Relaxed structures: R-3c NdAlO3(10-14) on R-3c LaAlO3(11-20)

1 cell of NdAlO3(10-14) on 1 of LaAlO3(11-20), with [1-210] along [1-10-1]; the film is strained by +0.9% and +0.4% in the plane and −0.4% along its normal. The learned potential PET-MAD placed the film on the substrate, for up to three pairs of terminations. DFT then relaxed up to 6 Å on each side of the interface, with the rest of the substrate held and the rest of the film rigid, and the same atoms of each slab alone.

The interface (28 Al, 14 La, 14 Nd and 84 O atoms), relaxed in r2SCAN+rVV10:
140
Lattice="5.3394 0 0 -0.0204 7.5582 0 0 0 50.4" pbc="T T F"
O 3.661 0.018 6.883
O 1.663 3.761 6.88
La 2.662 1.891 7.848
O -0.013 5.671 7.787
La 2.653 5.672 7.806
O -0.005 1.888 7.911
Al 0.2 3.797 7.973
Al 5.107 7.542 7.974
O 3.891 3.825 8.983
O 1.415 7.513 8.992
O 1.177 3.83 9.482
O 4.129 7.504 9.483
O 2.667 1.89 10.467
Al 2.667 0.007 10.57
La -0.005 1.89 10.574
Al 2.662 3.771 10.569
La -0.015 5.671 10.594
O 2.654 5.668 10.661
O 1.22 0.08 11.786
O 4.11 3.7 11.784
O 3.873 0.086 12.052
O 1.455 3.691 12.052
O -0.015 5.669 13.097
Al 0 0 13.248
La 2.665 1.89 13.248
Al -0.01 3.779 13.248
La 2.654 5.669 13.248
O -0.005 1.89 13.398
O 3.919 3.885 14.51
O 1.39 7.452 14.51
O 1.249 3.885 14.66
O 4.06 7.452 14.66
O 2.665 1.89 15.772
Al 2.67 0 15.922
La -0.005 1.89 15.922
Al 2.659 3.779 15.922
La -0.015 5.669 15.922
O 2.654 5.669 16.073
O 1.26 0.106 17.185
O 4.07 3.673 17.185
O 3.929 0.106 17.335
O 1.4 3.673 17.335
O -0.015 5.669 18.447
Al 0 0 18.597
La 2.665 1.89 18.597
Al -0.01 3.779 18.597
La 2.654 5.669 18.597
O -0.005 1.89 18.748
O 3.904 3.861 19.844
O 1.404 7.451 19.845
O 1.236 3.887 20.028
O 4.072 7.479 20.028
O 2.624 1.891 21.163
La -0.005 1.883 21.269
Al 2.665 3.784 21.275
La 5.321 5.665 21.281
Al 2.643 7.553 21.276
O 2.695 5.67 21.398
O 1.22 0.033 22.502
O 4.105 3.664 22.502
O 3.899 0.119 22.722
O 1.427 3.754 22.725
La 2.656 1.887 23.949
La 2.649 5.659 23.944
O 5.229 5.674 23.879
Al 0.004 0.009 23.958
Al 5.316 3.777 23.959
O 0.084 1.895 24.071
O 3.841 3.759 25.143
O 1.448 7.424 25.148
O 4.145 0.042 25.432
O 1.169 3.93 25.431
Al 2.652 0.008 26.614
Nd -0.005 1.883 26.597
O 2.492 1.906 26.565
Al 2.656 3.8 26.613
Nd 5.298 5.675 26.606
O 2.811 5.686 26.698
O 4.163 3.645 27.754
O 1.119 7.498 27.752
O 3.823 0.183 28.089
O 1.486 3.888 28.094
Al 5.327 0.04 29.24
Nd 2.635 1.929 29.237
Al 5.313 3.805 29.237
Nd 2.651 5.7 29.241
O 5.133 5.702 29.203
O 0.163 1.924 29.286
O 3.797 3.726 30.378
O 1.481 7.477 30.379
O 4.173 0.137 30.732
O 1.127 3.948 30.73
Al 2.654 0.054 31.87
O 2.511 1.943 31.868
Nd 5.327 1.944 31.871
Al 2.644 3.833 31.87
O 2.779 5.723 31.872
Nd 5.3 5.723 31.869
O 1.146 0.01 33.013
O 4.152 3.786 33.013
O 3.815 0.13 33.355
O 1.483 3.906 33.354
Al 5.324 0.083 34.497
O 0.119 1.972 34.499
Nd 2.641 1.973 34.496
Al 5.314 3.862 34.497
Nd 2.647 5.752 34.498
O 5.17 5.751 34.495
O 1.493 0.035 35.64
O 3.805 3.818 35.64
O 4.163 0.155 35.981
O 1.135 3.938 35.982
Al 2.654 0.112 37.124
O 2.51 2.001 37.122
Nd 5.327 2.002 37.125
Al 2.644 3.89 37.124
O 2.779 5.78 37.126
Nd 5.3 5.781 37.123
O 1.161 0.05 38.285
O 4.136 3.824 38.283
O 3.837 0.176 38.628
O 1.461 3.951 38.629
Al 5.313 0.117 39.802
O 0.046 2.007 39.807
Nd 2.644 2.014 39.785
Al 5.323 3.896 39.803
Nd 2.644 5.794 39.788
O 5.244 5.786 39.801
O 1.47 0.084 40.873
O 3.826 3.868 40.874
O 4.099 0.148 41.395
O 1.196 3.929 41.4
Al 2.446 0.121 42.389
Al 2.852 3.9 42.389
O 2.62 2.012 42.504
Nd 5.324 2.018 42.542
O 2.669 5.794 42.512
Nd 5.304 5.8 42.541
O 0.983 0.115 43.482
O 4.311 3.893 43.485

The strained slab of R-3c NdAlO3(10-14) alone (14 Al, 14 Nd and 42 O atoms), relaxed in r2SCAN+rVV10:
70
Lattice="5.3394 0 0 -0.0204 7.5582 0 0 0 32" pbc="T T F"
O 4.343 0.006 7.111
O 0.972 3.787 7.112
Nd 0.003 1.871 8.056
O 2.606 1.876 8.093
O 2.7 5.655 8.101
Nd 5.302 5.651 8.056
Al 2.442 3.773 8.169
Al 2.853 7.553 8.169
O 4.143 3.725 9.111
O 1.153 7.507 9.111
O 3.798 0.046 9.715
O 1.518 3.82 9.715
Al 0.004 -0.001 10.728
O 0.086 1.888 10.711
Nd 2.642 1.881 10.737
Al 5.312 3.779 10.728
Nd 2.664 5.66 10.74
O 5.219 5.668 10.703
O 3.787 3.711 11.841
O 1.508 7.485 11.841
O 4.216 0.082 12.267
O 1.099 3.867 12.266
Al 2.662 0.014 13.373
Nd -0.004 1.903 13.373
O 2.519 1.903 13.37
Al 2.652 3.792 13.372
O 2.787 5.682 13.374
Nd 5.308 5.683 13.371
O 4.161 3.745 14.516
O 1.133 7.528 14.515
O 3.823 0.089 14.857
O 1.491 3.865 14.856
Al 5.332 0.042 15.999
O 0.127 1.931 16.002
Nd 2.649 1.932 15.998
Al 5.322 3.821 16
Nd 2.655 5.711 16
O 5.178 5.71 15.997
O 3.813 3.777 17.142
O 1.481 7.553 17.143
O 4.171 0.114 17.483
O 1.143 3.897 17.484
Al 2.662 0.071 18.627
Nd -0.004 1.961 18.627
O 2.518 1.96 18.624
Al 2.652 3.85 18.627
O 2.787 5.739 18.628
Nd 5.308 5.74 18.625
O 1.169 0.009 19.787
O 4.144 3.783 19.785
O 3.845 0.136 20.13
O 1.469 3.911 20.131
Al 5.321 0.077 21.304
O 0.054 1.967 21.31
Nd 2.652 1.973 21.288
Al -0.008 3.855 21.305
O 5.252 5.745 21.303
Nd 2.652 5.753 21.29
O 1.478 0.044 22.375
O 3.835 3.827 22.376
O 4.107 0.107 22.897
O 1.204 3.889 22.902
Al 2.454 0.08 23.891
Al 2.86 3.859 23.892
O 2.628 1.972 24.006
Nd 5.332 1.977 24.044
O 2.677 5.753 24.014
Nd 5.312 5.759 24.044
O 0.991 0.074 24.985
O 4.319 3.852 24.987

The interface (28 Al, 14 La, 14 Nd and 84 O atoms), relaxed in r2SCAN+rVV10:
140
Lattice="5.3394 0 0 -0.0204 7.5582 0 0 0 50.4" pbc="T T F"
O 1.689 0.021 6.872
O 3.636 3.759 6.874
O -0.015 5.668 7.768
La 2.654 5.67 7.813
O -0.003 1.89 7.9
La 2.665 1.893 7.858
Al 5.11 3.799 7.962
Al 0.199 7.539 7.962
O 1.404 3.832 9.027
O 3.905 7.505 9.022
O 1.188 7.489 9.45
O 4.12 3.844 9.451
O 2.665 1.889 10.46
Al 2.655 0.007 10.576
La 5.334 1.892 10.582
Al 2.674 3.772 10.577
La 5.323 5.67 10.596
O 2.656 5.67 10.682
O 4.045 0.082 11.87
O 1.286 3.697 11.872
O 1.388 0.105 11.98
O 3.943 3.671 11.979
O -0.015 5.669 13.104
Al 0 0 13.255
La 2.665 1.89 13.255
Al -0.01 3.779 13.255
La 2.654 5.669 13.255
O -0.005 1.89 13.405
O 3.919 3.885 14.517
O 1.39 7.452 14.517
O 1.249 3.885 14.667
O 4.06 7.452 14.667
O 2.665 1.89 15.779
Al 2.67 0 15.929
La -0.005 1.89 15.929
Al 2.659 3.779 15.929
La -0.015 5.669 15.929
O 2.654 5.669 16.08
O 1.26 0.106 17.192
O 4.07 3.673 17.192
O 3.929 0.106 17.342
O 1.4 3.673 17.342
O -0.015 5.669 18.454
Al 0 0 18.604
La 2.665 1.89 18.604
Al -0.01 3.779 18.604
La 2.654 5.669 18.604
O -0.005 1.89 18.755
O 3.969 3.899 19.923
O 1.341 7.482 19.924
O 1.299 3.866 19.963
O 4.011 7.423 19.963
O 2.729 1.888 21.15
La -0.003 1.884 21.282
Al 2.642 3.78 21.282
La -0.012 5.664 21.284
Al 2.67 7.552 21.283
O 2.592 5.668 21.423
O 4.053 0.029 22.583
O 1.288 3.615 22.583
O 1.373 0.15 22.658
O 3.965 3.759 22.66
O 0.121 5.67 23.866
Al 5.332 0.004 23.965
La 2.675 1.881 23.957
Al 0.017 3.772 23.968
La 2.669 5.652 23.954
O 5.212 1.892 24.099
O 1.446 3.738 25.196
O 3.901 7.373 25.203
O 1.244 0.056 25.398
O 4.113 3.964 25.396
Al 2.702 0.001 26.624
Nd 0.013 1.873 26.608
O 2.882 1.902 26.564
Al 2.666 3.797 26.623
Nd 0.013 5.671 26.615
O 2.468 5.683 26.72
O 1.192 3.61 27.79
O 4.168 7.474 27.786
O 1.5 0.207 28.072
O 3.868 3.906 28.078
Nd 2.7 1.93 29.248
Al 0.021 3.8 29.248
O 0.207 5.699 29.212
Nd 2.672 5.697 29.25
Al 0.017 0.039 29.252
O 5.152 1.921 29.3
O 1.526 3.713 30.397
O 3.835 7.468 30.399
O 1.183 0.148 30.731
O 4.193 3.954 30.73
Al 2.693 0.053 31.88
Nd 0.01 1.944 31.879
O 2.828 1.943 31.882
Al 2.683 3.833 31.88
Nd 0.016 5.723 31.881
O 2.539 5.722 31.878
O 4.201 0.006 33.023
O 1.174 3.789 33.023
O 1.532 0.126 33.364
O 3.844 3.909 33.365
Al 0.023 0.083 34.508
Nd 2.696 1.972 34.508
O 5.219 1.972 34.505
Al 0.013 3.861 34.507
O 0.148 5.751 34.509
Nd 2.669 5.752 34.506
O 3.854 0.039 35.65
O 1.522 3.814 35.65
O 1.184 0.159 35.992
O 4.191 3.934 35.991
Al 2.693 0.111 37.134
Nd 0.01 2.001 37.133
O 2.828 2.001 37.136
Al 2.683 3.891 37.135
Nd 0.016 5.78 37.135
O 2.539 5.779 37.132
O 4.185 0.044 38.293
O 1.19 3.829 38.295
O 1.51 0.172 38.639
O 3.865 3.955 38.638
Al 0.033 0.117 39.813
Nd 2.693 2.015 39.798
O 5.293 2.006 39.811
Al 0.002 3.896 39.812
O 0.074 5.786 39.818
Nd 2.672 5.793 39.795
O 3.875 0.088 40.884
O 1.499 3.863 40.883
O 1.245 0.15 41.41
O 4.128 3.927 41.405
Al 2.901 0.121 42.4
Al 2.474 3.9 42.399
O 2.718 2.014 42.522
O 2.649 5.791 42.514
Nd 0.014 2.02 42.551
Nd 0.013 5.797 42.552
O 4.36 0.113 43.495
O 1.012 3.894 43.492

The interface (28 Al, 14 La, 14 Nd and 84 O atoms), relaxed in r2SCAN+rVV10:
140
Lattice="5.3394 0 0 -0.0204 7.5582 0 0 0 50.4" pbc="T T F"
O 1.657 0.021 6.869
O 1.631 3.772 6.913
O 5.159 5.679 7.715
La 2.596 5.682 7.837
La 2.603 1.896 7.856
O 5.227 1.883 7.882
Al 0.139 3.81 7.983
Al 0.149 7.535 7.96
O 3.912 3.824 9.065
O 3.961 7.517 9.144
O 1.243 7.45 9.386
O 1.189 3.871 9.454
O 2.647 1.891 10.457
Al 2.665 0.006 10.581
La 5.32 1.877 10.584
Al 2.667 3.773 10.58
La 5.282 5.689 10.608
O 2.71 5.666 10.699
O 4.091 3.672 11.823
O 1.333 0.093 11.934
O 3.996 0.099 11.928
O 1.436 3.693 12.043
O -0.015 5.669 13.108
Al 0 0 13.258
La 2.665 1.89 13.258
Al -0.01 3.779 13.258
La 2.654 5.669 13.258
O -0.005 1.89 13.409
O 3.919 3.885 14.52
O 1.39 7.452 14.52
O 1.249 3.885 14.671
O 4.06 7.452 14.671
O 2.665 1.89 15.782
Al 2.67 0 15.933
La -0.005 1.89 15.933
Al 2.659 3.779 15.933
La -0.015 5.669 15.933
O 2.654 5.669 16.083
O 1.26 0.106 17.195
O 4.07 3.673 17.195
O 3.929 0.106 17.346
O 1.4 3.673 17.346
O -0.015 5.669 18.457
Al 0 0 18.608
La 2.665 1.89 18.608
Al -0.01 3.779 18.608
La 2.654 5.669 18.608
O -0.005 1.89 18.758
O 3.967 3.858 19.924
O 1.341 7.439 19.924
O 1.299 3.915 19.965
O 4.011 7.469 19.965
O 2.604 1.891 21.147
La 5.334 1.896 21.289
Al 2.639 3.785 21.285
La 5.321 5.673 21.291
Al 2.668 7.557 21.284
O 2.715 5.67 21.425
O 4.046 0.164 22.583
O 1.276 3.746 22.584
O 1.366 0.024 22.662
O 3.958 3.63 22.659
O 5.196 5.668 23.864
Al 5.314 0.007 23.971
La 2.655 1.898 23.965
Al -0.001 3.775 23.969
La 2.642 5.685 23.962
O 0.112 1.888 24.103
O 3.883 0.034 25.196
O 1.413 3.963 25.203
O 4.089 3.73 25.401
O 1.196 7.375 25.399
O 2.457 1.879 26.562
Nd 5.32 1.907 26.614
Al 2.63 3.779 26.628
Nd 5.297 5.667 26.622
Al 2.645 7.541 26.627
O 2.836 5.656 26.724
O 4.143 0.168 27.791
O 1.14 3.857 27.787
O 3.83 3.576 28.077
O 1.446 7.441 28.083
O 5.11 5.641 29.212
O 0.174 1.86 29.305
Nd 2.631 1.853 29.255
Al 5.313 3.742 29.256
Nd 2.64 5.644 29.258
Al 5.292 7.54 29.253
O 3.806 0.066 30.4
O 1.477 3.871 30.401
O 4.148 3.638 30.735
O 1.119 7.388 30.733
O 2.504 1.839 31.888
Nd 5.322 1.839 31.885
Al 2.638 3.729 31.886
O 2.772 5.619 31.884
Nd 5.295 5.618 31.887
Al 2.628 7.508 31.887
O 1.13 3.776 33.03
O 4.137 7.552 33.029
O 3.8 3.656 33.37
O 1.468 7.432 33.371
O 0.113 1.811 34.511
Nd 2.636 1.81 34.514
Al 5.308 3.7 34.514
Nd 2.642 5.589 34.512
O 5.163 5.59 34.516
Al 5.298 7.48 34.514
O 1.477 3.744 35.657
O 3.79 7.527 35.657
O 4.147 3.624 35.998
O 1.12 7.407 35.997
O 2.504 1.782 37.143
Nd 5.322 1.781 37.139
Al 2.638 3.672 37.14
O 2.772 5.561 37.138
Nd 5.295 5.561 37.141
Al 2.629 7.45 37.141
O 1.146 3.738 38.299
O 4.121 7.512 38.301
O 3.821 3.611 38.645
O 1.446 7.386 38.645
O 0.039 1.776 39.818
Nd 2.639 1.768 39.804
Al 5.299 3.666 39.819
Nd 2.639 5.548 39.802
O 5.237 5.555 39.824
Al 5.309 7.445 39.818
O 1.456 3.695 40.89
O 3.812 7.478 40.889
O 4.087 3.633 41.416
O 1.183 7.414 41.411
Al 2.43 3.662 42.406
Al 2.837 7.441 42.405
O 2.614 1.768 42.528
O 2.662 5.55 42.521
Nd 5.318 1.763 42.557
Nd 5.298 5.544 42.558
O 0.971 3.67 43.501
O 4.3 7.447 43.499
